Relaxed structures: amorphous SiO2/HfO2 with an oxide layer of 75% Gd and 25% Al

Each slab has the added oxide between SiO2 below and HfO2 above. Learned potentials melted, quenched and relaxed it. DFT then relaxed only its middle, for up to 12 steps.

A slab (Al2Gd6Hf24O108Si24), relaxed in r2SCAN:
164
Lattice="10.5 0 0 0 10.5 0 0 0 29" pbc="T T F"
O 8.34 2.939 5.129
O 9.342 5.638 5.368
O 2.795 9.296 5.559
O 4.373 0.968 5.717
O 0.444 3.66 5.727
O 0.24 7.899 5.692
Si 9.357 4.074 5.815
O 2.63 5.498 5.833
O 7.881 7.636 6.089
O 5.598 9.187 6.139
Si 9.432 7.019 6.236
O 2.979 3.093 6.333
O 5.832 3.13 6.257
Si 4.148 9.952 6.264
O 5.072 6.774 6.426
Si 1.552 8.604 6.432
Si 7.42 2.819 6.537
Si 1.805 4.212 6.458
Si 4.413 2.364 6.565
Si 6.339 7.835 6.703
Si 3.541 6.37 6.881
O 8.438 3.956 7.213
O 2.469 7.542 7.296
O 0.802 9.751 7.295
O 7.462 1.465 7.47
O 9.897 6.681 7.776
O 1.189 4.68 7.915
O 3.784 10.035 7.857
O 4.423 2.023 8.153
O 3.766 5.393 8.156
O 6.7 7.83 8.281
Si 0.62 0.262 8.534
O 9.77 1.144 8.521
O 1.883 1.278 8.535
Si 3.447 0.871 8.718
Si 0.252 5.694 8.776
Si 8.202 1.289 8.925
O 4.466 7.308 9.561
O 9.92 4.666 9.677
Si 4.058 5.745 9.711
O 0.765 6.91 9.71
Si 5.95 7.888 9.736
O 7.774 0.025 9.785
O 0.653 9.711 9.808
O 8.229 2.587 9.888
O 3.638 0.542 10.263
O 5.311 4.944 10.372
O 5.691 9.315 10.444
Si 0.535 8.274 10.58
Si 8.995 3.794 10.651
O 2.823 5.655 10.758
O 6.747 7.042 10.892
Si 6.704 10.465 10.985
O 5.912 1.345 11.192
O 7.812 4.701 11.222
O 9.596 8.286 11.347
Si 6.45 5.496 11.392
Si 4.286 1.33 11.534
O 3.601 2.746 11.638
O 1.75 8.081 11.645
O 9.914 3.427 11.955
Si 2.638 6.764 12.023
O 7.251 9.846 12.373
O 4.055 7.279 12.503
Gd 1.864 3.587 12.595
O 4.175 0.343 12.839
O 6.125 5.439 12.974
O 1.889 5.77 13.066
Hf 8.755 8.617 13.074
Gd 5.268 8.813 13.256
Al 9.321 3.691 13.676
O 10.351 7.97 13.997
O 8.437 2.278 14.079
O 8.537 5.218 14.117
O 7.246 7.516 14.086
O 9.513 10.286 14.085
O 2.722 2.503 14.314
Si 7.028 5.82 14.306
O 0.422 3.883 14.374
Hf 3.392 0.631 14.81
O 1.717 10.279 14.758
Gd 0.72 6.214 14.939
Si 8.703 0.981 14.975
Al 0.308 9.374 15.013
O 4.751 9.649 15.158
O 7.421 0.18 15.462
O 6.267 5.327 15.643
O 2.445 7.376 15.583
O 9.804 1.412 16.165
Gd 1.538 3.006 16.165
O 10.317 8.718 16.527
O 5.016 7.347 16.593
O 3.35 1.347 16.679
Gd 6.375 9.199 16.678
O 0.511 5.048 16.763
Si 3.417 7.704 16.808
Hf 5.073 5.224 17.351
O 3.491 3.797 17.597
O 3.09 9.109 17.589
O 5.963 3.366 17.818
O 3.271 6.437 17.902
O 5.715 0.233 18.001
Hf 4.658 1.878 18.12
O 8.593 3.38 18.101
O 8.409 10.277 18.114
Hf 9.615 1.522 18.205
O 9.014 6.835 18.236
O 0.582 2.9 18.295
Hf 9.936 4.945 18.377
Hf 9.918 8.798 18.42
O 0.519 0.134 18.739
O 6.258 5.532 18.95
O 6.489 8.529 19.051
O 1.097 8.243 19.314
Hf 2.402 9.93 19.262
Hf 7.186 3.47 19.52
O 3.272 1.359 19.617
Gd 2.267 3.497 19.553
O 0.933 5.349 19.588
Hf 7.058 10.479 19.634
Hf 2.433 6.749 19.719
Hf 7.533 6.958 19.663
O 6.033 1.808 19.862
O 8.577 1.581 20.014
O 8.569 5.034 20.127
O 3.573 5.143 20.208
O 3.488 8.51 20.185
O 8.758 8.618 20.176
O 2.24 3.328 21.763
O 7.492 3.328 21.754
O 2.241 6.827 21.765
O 7.492 6.827 21.753
O 2.24 10.33 21.764
O 7.491 10.329 21.754
O 4.766 3.324 21.959
O 10.018 3.325 21.954
O 4.766 6.823 21.957
O 10.019 6.825 21.952
O 4.766 10.324 21.959
O 10.018 10.323 21.955
Hf 8.905 1.574 22.239
Hf 8.905 5.074 22.238
Hf 3.654 8.573 22.249
Hf 8.905 8.573 22.238
Hf 3.653 1.574 22.251
Hf 3.653 5.073 22.25
Hf 0.988 3.323 23.346
Hf 6.242 3.323 23.341
Hf 0.987 6.823 23.346
Hf 6.242 6.822 23.34
Hf 0.988 10.323 23.347
Hf 6.242 10.322 23.341
O 2.282 1.577 23.723
O 7.535 1.576 23.711
O 2.282 5.074 23.722
O 7.535 5.076 23.709
O 2.283 8.576 23.72
O 7.534 8.575 23.708
O 5.095 1.573 23.772
O 10.341 1.574 23.767
O 5.095 5.073 23.771
O 10.341 5.075 23.768
O 5.095 8.572 23.772
O 10.341 8.572 23.768

A slab (Al2Gd6Hf24O108Si24), relaxed in r2SCAN:
164
Lattice="10.5 0 0 0 10.5 0 0 0 29" pbc="T T F"
O 6.88 1.986 5.312
O 9.453 3.037 5.301
O 0.9 5.006 5.405
O 8.8 5.603 5.526
O 7.811 8.13 5.547
O 8.746 0.333 5.685
O 3.539 5.602 5.703
O 6.226 5.941 5.805
Si 8.409 1.913 5.888
Si 9.922 4.499 5.921
O 1.839 7.519 5.916
O 4.389 0.881 5.964
O 4.967 3.49 6.011
Si 7.684 6.596 6.148
Si 5.539 1.998 6.235
Si 2.026 5.938 6.169
O 10.185 8.838 6.234
O 2.057 10.131 6.216
Si 4.941 5.082 6.321
Si 8.664 9.329 6.295
Si 1.22 8.806 6.658
Si 3.386 0.126 7.006
O 8.416 2.32 7.459
O 10.035 4.465 7.55
O 3.985 9.291 7.691
O 5.978 1.661 7.78
O 1.813 5.718 7.77
O 7.998 6.759 7.763
O 8.048 9.364 7.815
O 4.933 5.23 7.925
O 3.024 1.074 8.249
O 1.68 3.224 8.348
O 1.264 8.725 8.28
Si 0.859 4.606 8.464
O 5.887 7.891 8.474
Si 7.259 2.281 8.574
Si 7.469 8.053 8.615
O 6.789 3.761 9.035
Si 4.512 8.521 8.993
Si 2.827 2.388 9.13
Si 5.295 4.365 9.222
O 4.183 3.196 9.407
O 0.271 0.399 9.604
Si 0.793 9.362 9.706
O 0.407 5.149 9.911
O 3.524 7.573 9.891
O 7.542 1.462 9.957
O 7.798 7.872 10.169
O 4.65 9.639 10.232
O 10.133 2.763 10.449
O 5.264 5.278 10.524
O 10.173 8.55 10.525
O 2.216 1.934 10.56
Si 0.649 1.539 10.709
O 1.996 9.467 10.802
Si 3.444 8.831 10.988
Si 10.361 4.244 11.154
Si 8.745 8.529 11.296
Si 7.446 0.975 11.499
O 8.057 9.982 11.585
O 9.068 4.729 11.951
Si 5.481 5.485 12.093
O 0.478 1.014 12.249
O 5.998 1.204 12.189
O 1.105 4.04 12.155
O 6.377 6.729 12.437
O 3.729 8.54 12.527
O 8.491 1.748 12.581
O 3.951 5.824 12.724
O 6.003 4.093 12.784
O 8.951 7.886 12.774
Si 9.829 1.191 13.362
Si 3.632 7.258 13.503
Hf 5.333 2.428 13.625
Gd 2.066 4.741 13.812
Gd 8.466 4.015 13.877
O 2.073 7.017 13.917
Gd 7.104 7.578 14.248
O 9.867 10.313 14.236
O 3.672 3.319 14.35
Gd 0.104 8.093 14.364
O 10.003 2.276 14.591
O 4.669 7.427 14.7
O 6.893 2.44 14.782
O 0.029 4.85 14.869
O 6.364 9.499 15.073
O 7.272 5.467 15.163
O 4.692 1.255 15.472
O 8.887 7.898 15.759
O 1.304 9.319 15.833
Hf 6.619 0.676 15.929
O 1.636 1.919 15.937
Hf 0.075 0.524 16.096
Hf 3.475 2.62 16.319
Hf 0.349 3.622 16.372
O 8.483 0.903 16.52
Gd 4.57 8.639 16.55
O 2.26 4.39 16.657
O 8.846 3.89 16.94
O 4.876 4.18 16.948
Hf 6.961 4.836 16.958
O 2.835 7.092 17.059
Al 3.617 5.532 17.382
O 5.279 6.68 17.424
O 10.349 2.002 17.638
O 10.298 9.699 17.638
O 6.043 10.205 17.629
Hf 8.953 7.723 17.735
Al 8.544 2.24 17.806
O 0.161 6.909 17.827
Hf 1.523 8.404 17.768
O 6.798 2.874 17.918
O 3.186 9.597 18.032
O 7.612 6.321 18.156
O 3.677 2.187 18.334
O 3.949 5.228 19.121
Hf 5.18 3.246 19.176
O 8.437 1.135 19.271
O 8.503 9.019 19.251
Hf 5.538 6.548 19.405
Hf 6.911 10.245 19.372
Hf 10.159 0.002 19.471
Gd 3.232 0.394 19.693
O 1.055 8.899 19.76
O 1.146 1.225 19.945
O 5.731 1.395 19.94
O 6.323 4.824 19.911
O 5.926 8.497 19.904
O 4.757 3.223 21.545
O 10.006 3.219 21.536
O 4.757 6.723 21.544
O 10.005 6.722 21.537
O 4.758 10.226 21.544
O 10.007 10.223 21.541
O 2.037 3.225 21.732
O 7.285 3.226 21.738
O 2.036 6.723 21.736
O 7.286 6.727 21.744
O 2.037 10.222 21.735
O 7.287 10.228 21.739
Hf 0.922 1.473 22.017
Hf 6.171 1.476 22.027
Hf 0.924 4.972 22.018
Hf 6.174 4.976 22.029
Hf 0.924 8.473 22.02
Hf 6.175 8.477 22.026
Hf 3.507 3.223 23.127
Hf 8.762 3.223 23.125
Hf 3.51 6.722 23.128
Hf 8.764 6.723 23.128
Hf 3.51 10.223 23.127
Hf 8.761 10.225 23.127
O 2.365 1.476 23.543
O 4.807 1.473 23.504
O 10.059 1.474 23.497
O 2.365 4.973 23.549
O 4.808 4.974 23.503
O 10.06 4.971 23.493
O 2.365 8.474 23.55
O 4.808 8.473 23.5
O 10.06 8.468 23.496
O 7.616 1.476 23.552
O 7.618 4.974 23.554
O 7.618 8.479 23.554

A slab (Al2Gd6Hf24O108Si24), relaxed in r2SCAN:
164
Lattice="10.5 0 0 0 10.5 0 0 0 30" pbc="T T F"
O 8.882 0.385 5.41
O 0.942 1.291 5.503
O 3.593 0.827 5.637
O 0.524 9.231 5.632
O 6.196 0.616 5.722
O 0.556 6.672 5.864
Si 10.387 0.167 5.989
O 2.601 3.229 6.145
Si 2.325 1.642 6.246
O 7.774 2.646 6.203
Si 7.65 1.052 6.255
O 9.667 4.363 6.361
O 2.803 8.039 6.369
Si 1.197 8.036 6.485
Si 4.857 0.524 6.62
O 7.023 5.058 6.625
O 5.389 7.23 6.552
Si 0.125 5.529 6.93
Si 8.195 3.984 6.982
O 4.294 5.002 6.956
Si 5.708 5.776 7.213
Si 4.173 8.086 7.229
O 4.696 9.592 7.322
Si 2.924 4.26 7.36
O 10.269 0.291 7.6
O 1.544 5.079 7.59
O 7.701 0.554 7.807
O 2.305 1.253 7.849
O 4.858 1.587 7.878
O 9.619 6.216 8.024
O 0.794 8.129 8.082
O 8.791 8.791 8.504
Si 8.999 10.402 8.51
O 8.339 3.732 8.578
O 3.883 7.493 8.723
Si 3.509 1.893 8.756
O 3.242 3.494 8.765
O 5.988 5.991 8.801
Si 9.894 7.629 8.761
O 9.048 1.002 9.744
Si 5.015 6.859 9.731
Si 8.761 2.681 9.849
O 10.272 3.252 10.116
O 3.346 1.489 10.32
O 10.169 7.582 10.361
O 5.783 8.096 10.426
O 4.516 5.815 10.859
O 7.839 2.937 11.129
O 1.945 3.778 11.302
Si 3.002 2.589 11.522
Si 0.335 3.857 11.491
O 1.997 7.031 11.648
O 10.391 5.405 11.722
Si 0.359 6.937 11.667
O 4.432 3.284 11.81
Si 5.847 8.449 12.005
Si 4.794 4.825 12.136
O 5.789 9.978 12.392
O 7.077 7.55 12.594
O 4.274 8.015 12.564
O 2.473 1.67 12.735
O 10.278 3.095 12.796
Si 3.105 6.906 12.837
O 6.186 4.878 12.879
O 10.453 7.711 13.051
Gd 3.717 10.354 13.062
Gd 7.879 3.46 13.233
O 3.65 5.433 13.165
O 1.452 9.819 13.766
Gd 0.567 1.44 14.085
Si 7.256 6.893 14.074
O 2.344 7.408 14.211
Si 0.948 8.35 14.187
O 8.822 1.868 14.532
O 8.088 5.52 14.528
O 5.756 6.945 14.733
O 4.32 0.577 14.878
O 8.099 7.911 15.065
O 6.209 2.943 15.286
O 0.458 8.09 15.712
O 9.912 0.043 15.825
O 1.201 2.597 15.832
Gd 5.471 4.975 15.823
Si 8.59 0.987 15.86
O 7.189 0.197 15.993
O 3.265 4.745 16.03
Hf 5.44 1.349 16.215
O 0.194 5.309 16.201
Gd 6.22 8.491 16.336
Hf 8.995 6.452 16.359
Gd 2.299 6.641 16.642
Al 2.64 3.266 16.672
Al 10.425 9.373 17.039
O 8.773 2.027 17.142
O 7.028 6.47 17.103
Hf 10.295 3.538 17.154
O 4.07 2.451 17.328
O 4.477 7.054 17.261
O 4.903 10.048 17.305
O 9.283 8.07 17.593
O 8.861 4.865 17.772
O 1.485 9.637 17.775
O 1.59 3.597 18.081
O 5.603 4.571 18.151
O 6.345 1.438 18.424
O 9.402 10.334 18.624
Hf 5.736 6.493 18.71
O 1.797 6.606 18.7
O 6.605 8.408 18.786
Hf 5.074 2.966 19.143
Hf 8.351 1.478 19.217
O 9.841 2.95 19.238
Hf 5.35 10.095 19.168
Hf 8.766 8.627 19.519
Hf 1.91 9.963 19.629
O 4.028 1.167 19.807
Hf 8.866 4.804 19.802
O 9.527 6.719 19.782
O 3.703 8.828 19.796
O 3.446 4.208 19.902
O 7.274 3.192 20.044
O 1.286 1.263 20.063
Hf 1.507 3.194 20.05
O 7.185 6.053 20.137
O 7.342 10.296 20.137
Hf 0.948 6.74 20.345
O 0.459 8.74 20.283
O 0.402 4.779 20.593
O 4.969 6.56 21.109
O 5.084 3.032 21.313
O 5.123 10.028 21.392
O 8.519 1.405 21.69
O 8.422 8.326 21.673
O 8.466 4.745 21.825
Hf 4.069 4.792 21.803
O 2.541 6.594 21.794
Hf 4.084 8.315 21.829
Hf 4.119 1.258 21.907
O 2.618 3.007 21.878
O 2.671 10.036 21.866
Hf 6.997 3.048 22.115
Hf 6.997 6.551 22.114
Hf 6.997 10.049 22.118
O 6.107 1.299 22.74
O 6.109 4.799 22.733
O 6.107 8.299 22.741
O 0.083 3.039 22.771
O 0.082 6.544 22.774
O 0.081 10.043 22.782
Hf 9.519 1.297 23.487
Hf 9.521 4.797 23.474
Hf 9.519 8.297 23.483
O 3.16 1.295 23.66
Hf 1.833 3.044 23.707
O 3.162 4.799 23.659
Hf 1.834 6.545 23.709
O 3.164 8.297 23.671
Hf 1.834 10.043 23.713
O 8.305 3.047 23.834
O 8.303 6.541 23.83
O 8.303 10.043 23.84
O 0.794 4.792 24.547
O 0.794 1.297 24.556
O 0.793 8.291 24.554

A slab (Al2Gd6Hf24O108Si24), relaxed in r2SCAN:
164
Lattice="10.5 0 0 0 10.5 0 0 0 29" pbc="T T F"
O 8.595 2.858 5.316
O 0.786 3.398 5.492
O 10.207 0.818 5.58
O 5.875 2.416 5.637
O 2.65 5.409 5.654
O 3.262 2.797 5.79
Si 10.053 2.413 5.918
O 3.583 8.041 5.864
O 1.741 9.798 5.856
O 4.184 0.282 6.076
Si 7.246 3.088 6.217
Si 2.167 3.931 6.195
Si 4.482 1.883 6.321
O 9.866 8.601 6.274
O 5.073 6.066 6.428
Si 0.245 10.005 6.39
O 7.181 4.684 6.499
Si 3.532 6.531 6.468
O 7.477 7.368 6.465
Si 3.209 9.513 6.451
Si 6.567 6.095 7.002
Si 8.673 8.107 7.298
O 10.048 2.59 7.528
O 7.49 2.323 7.626
O 2.063 4.099 7.829
O 4.572 2.184 7.91
O 2.935 6.519 7.988
O 0.291 10.341 7.98
O 3.147 9.309 8.054
O 8.343 9.506 8.093
Si 8.811 2.454 8.548
O 6.499 6.269 8.623
O 8.938 7.068 8.567
Si 2.335 5.307 8.9
Si 9.527 10.202 8.99
O 2.769 1.292 9.403
Si 3.913 2.504 9.377
Si 3.121 10.179 9.421
O 9.048 1.151 9.472
Si 7.671 6.886 9.584
O 8.295 3.576 9.705
O 3.463 4.093 9.681
O 1.265 5.797 9.943
O 4.595 10.008 10.069
O 7.155 8.253 10.249
O 9.993 9.3 10.236
O 2.097 9.412 10.36
O 5.017 2.018 10.514
O 8.15 5.923 10.814
Si 7.547 4.352 10.98
O 5.899 4.63 10.951
Si 5.117 0.54 11.206
Si 0.793 9.18 11.227
O 3.322 5.993 11.503
Si 1.681 6.117 11.517
O 6.62 10.498 11.586
Si 7.055 8.924 11.721
O 0.934 7.615 11.755
Si 4.535 4.872 11.891
O 4.156 0.399 12.503
O 8.018 3.962 12.465
O 0.814 5.284 12.531
O 5.906 8.109 12.544
O 8.438 8.727 12.524
O 0.62 10.139 12.476
O 3.962 3.621 12.69
Gd 9.536 6.544 13.014
O 5.181 5.659 13.229
Si 5.94 7.002 13.71
Gd 9.585 10.037 13.894
Si 4.121 0.311 14.118
O 7.421 6.54 14.229
O 5.643 10.489 14.623
Gd 7.8 4.18 14.698
O 10.038 8.067 14.708
O 3.608 1.735 14.771
O 9.843 5.119 14.758
Gd 4.083 3.959 14.862
O 3.138 9.729 14.868
O 5.162 7.51 15.053
O 2.511 5.509 15.306
O 0.323 0.347 15.724
O 6.637 2.392 15.765
O 5.981 4.908 15.792
O 8.296 0.089 15.944
Hf 0.783 4.933 16.014
Gd 3.048 7.758 16.07
Hf 6.3 0.481 16.373
Al 9.848 7.683 16.381
Gd 2.425 0.854 16.463
O 1.366 3.081 16.597
Hf 6.305 6.758 16.612
Si 9.658 0.186 16.812
O 8.355 4.235 16.92
O 0.907 6.923 16.933
O 8.442 6.819 16.977
O 4.554 0.801 17.268
O 4.38 6.597 17.419
O 6.245 8.845 17.383
Hf 6.569 3.534 17.502
O 9.803 9.148 17.455
O 4.5 3.56 17.63
O 2.565 9.395 17.714
O 9.681 1.306 17.968
O 0.059 4.938 18.059
O 6.473 5.497 18.294
O 6.693 1.632 18.372
Hf 1.279 3.219 18.61
Hf 8.582 5.491 18.686
Al 1.177 6.281 18.737
O 2.528 1.663 18.816
O 2.382 4.877 18.925
Hf 4.53 1.748 19.048
Hf 4.417 5.343 19.08
O 7.883 3.674 19.331
Hf 6.27 8.744 19.344
O 2.326 7.405 19.447
O 7.829 7.464 19.394
Hf 8.518 1.828 19.517
Hf 9.383 8.775 19.458
Hf 2.495 9.266 19.64
O 7.917 10.153 19.611
O 10.271 6.88 19.704
O 4.858 10.277 19.843
O 10.354 3.008 19.918
O 5.106 3.509 19.941
O 5.181 7.104 19.928
O 0.511 9.989 19.879
O 3.869 1.665 21.53
O 9.12 1.671 21.524
O 3.866 5.169 21.527
O 9.114 5.171 21.525
O 3.868 8.669 21.53
O 9.117 8.662 21.527
O 1.145 1.664 21.726
O 6.397 1.665 21.716
O 1.143 5.165 21.73
O 6.393 5.165 21.718
O 1.145 8.659 21.728
O 6.395 8.666 21.718
Hf 0.031 3.414 22.011
Hf 5.279 3.414 22.008
Hf 0.029 6.912 22.017
Hf 5.279 6.915 22.007
Hf 0.032 10.412 22.011
Hf 5.279 10.416 22.012
Hf 2.616 1.663 23.115
Hf 7.866 1.665 23.107
Hf 2.617 5.163 23.116
Hf 7.863 5.164 23.109
Hf 2.617 8.662 23.117
Hf 7.864 8.664 23.109
O 1.468 3.413 23.542
O 3.91 3.414 23.481
O 6.716 3.415 23.535
O 9.157 3.417 23.48
O 1.47 6.912 23.548
O 3.913 6.915 23.484
O 6.717 6.915 23.533
O 9.158 6.914 23.489
O 1.468 10.411 23.54
O 3.91 10.417 23.487
O 6.718 10.415 23.535
O 9.158 10.418 23.477

A slab (Al2Gd6Hf24O108Si24), relaxed in r2SCAN:
164
Lattice="10.5 0 0 0 10.5 0 0 0 29" pbc="T T F"
O 8.186 3.61 5.237
O 2.804 2.815 5.255
O 5.684 2.677 5.403
O 4.209 0.537 5.466
O 9.304 6.249 5.493
O 7.726 0.898 5.621
O 0.268 4.088 5.576
O 0.856 7.983 5.678
Si 4.201 2.12 5.828
Si 7.235 2.443 5.911
Si 9.264 4.665 5.91
O 8.827 8.846 5.919
O 6.186 9.282 5.899
O 3.549 8.567 5.986
Si 1.425 3.113 6.147
Si 9.853 7.605 6.229
Si 4.667 9.713 6.287
Si 7.643 9.903 6.312
O 0.707 1.694 6.541
Si 2.077 8.446 6.662
O 1.689 9.894 7.266
O 4.124 2.274 7.434
O 7.365 2.613 7.533
O 1.978 3.761 7.532
O 8.797 4.752 7.464
Si 0.971 0.713 7.824
O 2.145 7.383 7.894
O 10.065 7.369 7.856
O 4.688 10.034 7.876
O 7.71 10.076 7.923
Si 2.926 2.761 8.401
Si 7.881 3.848 8.451
O 10.11 0.345 8.586
O 1.993 1.491 8.831
O 6.741 5.009 8.906
Si 0.854 7.152 8.859
Si 8.635 0.088 9.184
O 5.322 7.659 9.268
Si 4.797 9.278 9.344
O 3.527 3.61 9.598
O 9.04 3.635 9.608
O 0.459 5.722 9.627
O 7.77 1.298 9.838
Si 6.092 6.26 9.818
O 0.936 8.314 9.916
O 3.32 9.43 10.01
O 5.731 10.258 10.248
Si 10.077 4.593 10.456
O 8.993 9.682 10.5
O 5.596 2.528 10.7
O 7.297 6.973 10.663
Si 6.449 1.125 10.784
O 5.118 5.351 10.786
Si 4.526 3.776 10.858
Si 2.134 8.809 10.923
O 0.566 3.75 11.423
O 9.034 5.25 11.552
Si 9.987 9.312 11.729
O 1.063 9.803 11.725
Si 8.397 6.707 11.795
O 2.725 7.629 11.771
O 9.707 7.686 11.905
O 3.656 3.812 12.188
O 6.935 0.862 12.298
Si 0.64 3.584 13.074
Gd 3.158 6.017 13.095
O 9.496 9.737 13.232
O 7.849 6.754 13.316
O 1.471 2.256 13.503
O 6.466 3.136 13.584
Si 6.478 1.528 13.724
O 9.656 3.216 13.676
O 1.26 4.947 13.759
O 5.025 1.037 14.172
Gd 3.681 2.711 14.175
Gd 7.997 4.548 14.251
Gd 10.2 1.011 14.432
Hf 9.425 7.814 14.386
O 4.405 4.807 14.554
O 0.901 7.63 14.581
O 3.626 7.376 14.845
O 7.653 1.174 14.862
O 9.579 5.92 15.145
Al 0.809 6.042 15.514
O 1.244 0.052 15.712
O 8.641 8.751 15.868
Hf 4.472 6.043 16.072
O 2.639 2.455 16.204
O 2.293 5.168 16.209
O 6.495 6.544 16.23
Gd 2.34 8.628 16.179
O 7.794 3.769 16.414
O 9.695 1.514 16.624
Hf 7.712 1.768 16.749
O 5.697 9.497 16.925
Si 2.288 3.791 17.05
O 0.746 7.109 17.062
Hf 7.182 8.238 17.139
Hf 1.119 1.264 17.314
O 5.319 4.58 17.268
Al 7.095 5.122 17.332
O 0.784 3.415 17.575
O 3.689 7.219 17.576
O 5.848 1.925 17.66
O 8.442 6.5 17.898
O 3.224 10.405 17.874
O 7.708 0.187 18.216
Hf 5.184 0.156 18.426
O 3.173 3.769 18.41
O 0.403 10.244 18.502
Hf 5.062 3.6 19.035
Hf 0.196 7.016 18.952
O 6.914 4.712 19.121
O 6.735 8.006 19.09
O 1.85 1.585 19.297
O 1.712 5.788 19.382
Hf 9.185 0.001 19.495
Hf 3.347 6.996 19.491
O 1.687 8.293 19.527
Hf 2.328 10.188 19.685
Gd 1.202 3.601 19.782
Hf 7.707 6.433 19.769
O 4.714 1.701 19.938
O 9.638 5.541 20.03
O 9.488 8.515 19.989
O 4.164 9.014 19.953
O 9.722 1.783 20.071
O 4.475 5.364 20.052
O 3.025 0.029 21.66
O 8.276 0.023 21.66
O 3.021 3.518 21.657
O 8.272 3.526 21.66
O 3.026 7.024 21.656
O 8.274 7.022 21.661
O 0.302 7.022 21.85
O 0.302 0.023 21.858
O 5.554 0.023 21.851
O 0.3 3.524 21.856
O 5.55 3.521 21.854
O 5.552 7.024 21.857
Hf 4.435 1.771 22.144
Hf 9.688 1.772 22.144
Hf 4.439 5.272 22.14
Hf 9.686 5.273 22.144
Hf 4.44 8.774 22.142
Hf 9.688 8.772 22.144
Hf 1.774 0.022 23.245
Hf 7.023 0.022 23.244
Hf 1.773 3.521 23.243
Hf 7.021 3.522 23.244
Hf 1.774 7.021 23.239
Hf 7.025 7.022 23.247
O 3.067 1.774 23.619
O 8.315 1.775 23.615
O 3.068 5.271 23.61
O 8.317 5.274 23.619
O 3.068 8.774 23.611
O 8.318 8.772 23.617
O 0.625 1.773 23.671
O 5.874 1.772 23.67
O 0.627 5.275 23.669
O 5.876 5.272 23.668
O 0.627 8.77 23.67
O 5.877 8.776 23.672

A slab (Al2Gd6Hf24O108Si24), relaxed in r2SCAN:
164
Lattice="10.5 0 0 0 10.5 0 0 0 29" pbc="T T F"
O 7.322 1.73 5.196
O 6.641 9.567 5.275
O 9.236 10.458 5.304
O 0.609 8.67 5.42
O 7.77 4.581 5.513
O 7.495 7.1 5.461
Si 7.697 0.242 5.748
O 1.306 0.767 5.664
O 10.034 6.24 5.727
O 2.22 6.694 5.921
O 4.83 7.526 5.863
Si 6.352 8.117 6.007
Si 0.179 10.134 5.959
O 3.028 2.708 6.134
Si 7.357 3.101 6.102
Si 8.454 5.959 6.104
O 4.219 4.967 6.223
Si 0.727 7.261 6.221
Si 3.73 6.478 6.488
O 5.844 3.1 6.719
Si 1.938 1.7 6.836
Si 4.263 3.494 6.89
O 8.655 2.882 7.031
O 7.672 0.173 7.382
O 0.671 2.4 7.637
O 6.643 8.289 7.59
O 0.143 10.117 7.589
O 8.443 6.073 7.737
O 0.541 7.594 7.822
O 2.887 0.908 7.923
O 3.634 6.554 8.085
Si 9.725 2.888 8.218
Si 7.491 9.409 8.391
O 3.903 3.24 8.483
Si 0.024 8.908 8.67
O 10.012 4.357 8.853
O 8.908 8.784 8.877
Si 3.472 1.817 9.143
Si 8.587 5.228 9.121
O 9.199 1.916 9.442
O 4.667 0.881 9.629
O 7.627 3.928 9.552
Si 4.127 6.718 9.604
O 6.817 9.891 9.726
O 5.512 5.877 9.839
O 0.902 9.206 9.942
O 4.462 8.265 10.022
O 8.106 6.248 10.33
O 2.496 2.03 10.431
Si 8.125 2.628 10.439
Si 5.919 0.439 10.485
O 3.042 6.151 10.666
O 6.744 1.79 10.8
Si 6.593 6.104 11.031
Si 4.861 8.598 11.599
Gd 1.842 10.108 11.607
O 5.511 10.117 11.804
O 8.634 2.808 11.936
O 6.055 7.455 11.886
Si 2.638 2.684 12.002
O 2.094 4.219 12.112
Si 2.367 5.822 12.098
O 6.679 4.96 12.168
O 0.941 6.612 12.232
O 4.202 2.574 12.347
O 3.448 8.786 12.33
O 1.533 1.707 12.729
O 0.304 9.215 12.804
Gd 6.258 2.813 13.021
Si 0.342 7.702 13.275
O 3.27 6.308 13.374
Gd 9.875 2.137 13.67
O 9.505 7.168 14.046
Gd 7.478 5.844 14.138
O 8.656 4.001 14.333
O 8.403 0.675 14.393
O 1.387 7.675 14.641
O 6.636 9.12 14.563
O 5.806 4.281 14.666
Si 3.01 7.153 14.765
O 5.422 1.455 15.009
O 3.856 8.517 15.086
Si 7.856 9.956 15.262
O 3.036 2.803 15.415
Hf 5.102 10.039 15.554
O 10.368 2.672 15.744
Hf 4.776 3.21 15.894
Al 9.457 4.221 15.946
O 3.093 6.088 15.951
O 8.959 9.038 16.047
O 0.189 5.469 16.074
Hf 10.303 7.295 16.058
O 8.2 5.739 16.211
O 6.88 10.306 16.673
Gd 1.6 2.209 16.901
O 4.1 10.495 17.296
O 1.257 0.082 17.636
O 4.361 4.29 17.588
O 1.398 7.63 17.561
O 9.041 3.871 17.795
O 1.569 4.176 17.864
Hf 2.786 5.779 17.904
O 6.866 7.518 17.859
O 9.387 7.479 17.948
O 3.989 7.571 17.975
O 8.912 0.706 18.147
Hf 8.074 9.212 18.099
Hf 8.05 5.894 18.191
Hf 2.693 9.192 18.171
Al 8.281 2.349 18.461
O 6.53 2.59 18.513
Gd 5.286 0.619 19.209
O 1.046 2.19 19.262
Hf 5.409 7.566 19.337
Hf 0.135 0.438 19.357
Hf 5.183 4.021 19.401
Hf 0.239 4.057 19.398
O 6.512 5.588 19.389
O 6.573 9.347 19.415
Hf 0.263 7.523 19.474
O 1.355 5.881 19.564
O 1.351 9.222 19.721
O 4 5.731 19.775
O 9.317 5.756 19.813
O 9.296 9.229 19.796
O 3.979 9.292 19.804
O 4.093 2.392 19.866
O 9.159 2.484 19.951
O 5.184 0.555 21.49
O 10.435 0.554 21.5
O 5.182 4.058 21.49
O 10.433 4.053 21.497
O 5.183 7.554 21.488
O 10.435 7.558 21.496
O 2.656 0.558 21.683
O 7.909 0.555 21.69
O 2.652 4.055 21.682
O 7.907 4.057 21.689
O 2.657 7.556 21.689
O 7.905 7.559 21.684
Hf 3.772 2.307 21.969
Hf 9.024 2.307 21.982
Hf 3.77 5.805 21.971
Hf 9.02 5.809 21.975
Hf 3.773 9.307 21.969
Hf 9.025 9.306 21.98
Hf 1.191 0.555 23.081
Hf 6.436 0.554 23.076
Hf 1.186 4.054 23.079
Hf 6.434 4.055 23.076
Hf 1.186 7.555 23.08
Hf 6.433 7.555 23.075
O 5.14 2.308 23.443
O 5.136 5.806 23.447
O 10.389 5.81 23.448
O 5.141 9.307 23.444
O 2.336 2.306 23.498
O 7.581 2.305 23.502
O 10.392 2.307 23.457
O 2.331 5.802 23.5
O 7.579 5.808 23.499
O 2.337 9.309 23.499
O 7.582 9.303 23.503
O 10.394 9.305 23.455
